Relaxed crystal structures

Sr2AuGe2 (C2/m), relaxed in r2SCAN:
{"group": "C2/m", "cell": {"a": 11.556, "b": 4.549, "c": 11.385, "beta": 117.27}, "sites": [["Sr", "4i", 0.0969, 0, 0.3983], ["Sr", "4i", 0.2882, 0, 0.8476], ["Au", "4i", 0.4373, 0, 0.1838], ["Ge", "4i", 0.043, 0, 0.9202], ["Ge", "4i", 0.3892, 0, 0.3931]]}

Sr2GeN2 (P42/mbc), no spin, relaxed in r2SCAN:
{"group": "P4_2/mbc", "cell": {"a": 11.768, "c": 5.387}, "sites": [["Sr", "8h", 0.367, 0.419, 0], ["Sr", "8h", 0.0222, 0.3483, 0], ["Ge", "8h", 0.2558, 0.1508, 0], ["N", "8h", 0.0989, 0.1336, 0], ["N", "8h", 0.3344, 0.0119, 0]]}

Sr2AuGe2 (C2/m), relaxed in LDA:
{"group": "C2/m", "cell": {"a": 11.113, "b": 4.503, "c": 11.118, "beta": 118.4}, "sites": [["Sr", "4i", 0.0913, 0, 0.3935], ["Sr", "4i", 0.2963, 0, 0.8397], ["Au", "4i", 0.4194, 0, 0.1741], ["Ge", "4i", 0.0618, 0, 0.9333], ["Ge", "4i", 0.3838, 0, 0.3921]]}
